Relaxed structures: C2/m Ni3Sn4(001) on I-42m Cu2HgSiTe4(001)

3 cells of Ni3Sn4(001) on 2 of Cu2HgSiTe4(001), with [130] along [110]; the film is strained by +1.0% and +0.9% in the plane and −0.6% along its normal. The learned potential PET-MAD placed the film on the substrate, for up to three pairs of terminations. DFT then relaxed up to 6 Å on each side of the interface, with the rest of the substrate held and the rest of the film rigid, and the same atoms of each slab alone.

The interface (16 Cu, 8 Hg, 27 Ni, 8 Si, 36 Sn and 32 Te atoms), relaxed in r2SCAN+rVV10:
127
Lattice="6.1213 6.1213 0 -6.1213 6.1213 0 0 0 50.4" pbc="T T F"
Te -1.153 1.529 7.079
Te 1.196 4.625 7.079
Cu -3.062 6.167 7.051
Cu 3.059 6.167 7.051
Te -1.153 7.65 7.079
Te 1.196 10.746 7.079
Hg -3.069 9.167 8.576
Hg 3.053 9.167 8.576
Si -0.002 6.12 8.742
Si 6.12 6.12 8.742
Te -1.434 4.707 10.295
Te 4.687 4.707 10.295
Te -4.695 7.532 10.303
Te 1.426 7.532 10.303
Cu 0 3.061 11.648
Cu -3.061 6.121 11.648
Cu 3.061 6.121 11.648
Cu 0 9.182 11.648
Te -1.658 1.659 12.998
Te -4.463 4.463 12.998
Te 1.658 4.463 12.998
Te -1.659 7.78 12.998
Hg 0 0 14.596
Si -3.061 3.061 14.596
Si 3.061 3.061 14.596
Hg 0 6.121 14.596
Te 1.659 1.659 16.194
Te -1.659 4.463 16.194
Te 4.463 4.463 16.194
Te 1.658 7.78 16.194
Cu 0 3.061 17.544
Cu -3.061 6.121 17.544
Cu 3.061 6.121 17.544
Cu 0 9.182 17.544
Te -1.402 1.402 18.895
Te -4.719 4.719 18.895
Te 1.402 4.719 18.895
Te -1.402 7.523 18.895
Si 0 0 20.493
Hg -3.061 3.061 20.493
Hg 3.061 3.061 20.493
Si 0 6.121 20.493
Te 1.402 1.402 22.09
Te -1.402 4.719 22.09
Te 4.719 4.719 22.09
Te 1.402 7.523 22.09
Cu 0 3.061 23.441
Cu -3.061 6.121 23.441
Cu 3.061 6.121 23.441
Cu 0 9.182 23.441
Te 1.657 10.528 24.714
Te -1.611 1.656 24.849
Te 1.7 4.451 24.75
Te -1.575 7.668 24.842
Hg -5.378 6.697 26.323
Si 2.917 9.035 26.41
Si -2.907 9.267 26.361
Hg -0.072 5.723 26.602
Te -1.004 10.555 27.479
Te -2.648 4.975 27.853
Te 1.822 7.36 28.12
Te 1.517 2.59 28.303
Cu -0.388 4.505 29.102
Cu -0.281 8.711 29.144
Ni -2.9 4.671 30.344
Sn 4.58 4.703 30.32
Ni 3.055 6.825 30.337
Ni -3.067 8.666 30.31
Sn -1.318 2.501 30.379
Sn -1.344 6.717 30.377
Sn 1.569 4.763 30.887
Sn -4.597 6.558 30.929
Sn 1.583 8.921 30.985
Ni -0.847 8.799 31.804
Ni -0.78 4.657 31.862
Ni 5.293 6.626 31.855
Sn -3.231 8.741 32.825
Sn -3.122 4.702 32.907
Sn 2.917 6.727 32.863
Sn -0.369 2.612 33.399
Sn -0.359 6.727 33.391
Sn -0.349 10.765 33.444
Ni 1.334 4.663 33.548
Ni -4.804 6.708 33.577
Ni 1.335 8.753 33.597
Ni 1.759 2.616 35.195
Ni -4.362 4.657 35.195
Ni 1.759 6.697 35.195
Sn 3.48 4.658 35.302
Sn -2.642 6.699 35.302
Sn 3.48 8.739 35.302
Sn 0.185 0.582 35.934
Sn 0.185 4.663 35.934
Sn 0.185 8.744 35.934
Ni -2.17 4.676 36.87
Ni 3.951 6.716 36.87
Ni -2.17 8.757 36.87
Sn 1.597 2.653 37.811
Sn -4.524 4.693 37.811
Sn 1.597 6.734 37.811
Sn -1.692 2.658 38.436
Sn 4.43 4.698 38.436
Sn -1.692 6.739 38.436
Ni 0.025 0.62 38.549
Ni 0.025 4.701 38.549
Ni 0.025 8.782 38.549
Ni 0.437 2.658 40.173
Ni 0.437 6.739 40.173
Ni 0.437 10.819 40.173
Sn 2.114 4.697 40.339
Sn -4.007 6.737 40.339
Sn 2.114 8.778 40.339
Sn -1.141 4.698 40.854
Sn 4.98 6.738 40.854
Sn -1.141 8.779 40.854
Ni 2.583 2.656 41.885
Ni -3.538 4.697 41.885
Ni 2.584 6.737 41.885
Sn 0.255 2.656 42.917
Sn 0.255 6.737 42.917
Sn 0.255 10.818 42.917
Ni -1.347 4.697 43.291
Ni 4.775 6.738 43.291
Ni -1.347 8.778 43.291
Sn 3.207 4.699 43.361
Sn -2.914 6.74 43.361
Sn 3.207 8.78 43.361

The strained slab of C2/m Ni3Sn4(001) alone (27 Ni and 36 Sn atoms), relaxed in r2SCAN+rVV10:
63
Lattice="6.1213 6.1213 0 -6.1213 6.1213 0 0 0 26.88" pbc="T T F"
Sn -1.366 2.618 6.936
Sn -1.366 6.698 6.936
Sn -1.366 10.779 6.936
Ni -2.945 4.657 7.026
Ni 3.176 6.698 7.026
Ni -2.945 8.738 7.026
Sn 1.582 4.658 7.413
Sn -4.539 6.698 7.413
Sn 1.582 8.739 7.413
Ni -0.767 4.659 8.436
Ni 5.355 6.699 8.435
Ni -0.766 8.74 8.435
Sn -3.161 4.658 9.456
Sn 2.961 6.698 9.456
Sn -3.161 8.739 9.456
Sn -0.325 2.618 9.966
Sn -0.325 6.699 9.966
Sn -0.325 10.78 9.966
Ni 1.357 4.658 10.126
Ni -4.764 6.698 10.127
Ni 1.357 8.739 10.126
Ni 1.78 2.613 11.767
Ni -4.342 4.654 11.767
Ni 1.78 6.694 11.767
Sn 3.5 4.655 11.874
Sn -2.621 6.696 11.874
Sn 3.5 8.736 11.874
Sn 0.206 0.579 12.505
Sn 0.206 4.66 12.505
Sn 0.206 8.741 12.505
Ni -2.15 4.673 13.441
Ni 3.972 6.713 13.441
Ni -2.15 8.754 13.441
Sn 1.618 2.65 14.382
Sn -4.503 4.691 14.382
Sn 1.618 6.731 14.382
Sn -1.671 2.655 15.008
Sn 4.45 4.696 15.008
Sn -1.671 6.736 15.008
Ni 0.046 0.617 15.12
Ni 0.046 4.698 15.12
Ni 0.046 8.779 15.12
Ni 0.457 2.655 16.745
Ni 0.457 6.736 16.745
Ni 0.457 10.816 16.745
Sn 2.135 4.694 16.91
Sn -3.986 6.735 16.91
Sn 2.135 8.775 16.91
Sn -1.121 4.695 17.425
Sn 5.001 6.735 17.425
Sn -1.121 8.776 17.425
Ni 2.604 2.653 18.456
Ni -3.517 4.694 18.456
Ni 2.604 6.734 18.456
Sn 0.276 2.653 19.489
Sn 0.276 6.734 19.489
Sn 0.276 10.815 19.489
Ni -1.326 4.694 19.862
Sn 3.228 4.696 19.933
Sn -2.893 6.737 19.933
Ni 4.795 6.735 19.862
Ni -1.326 8.775 19.862
Sn 3.228 8.777 19.933
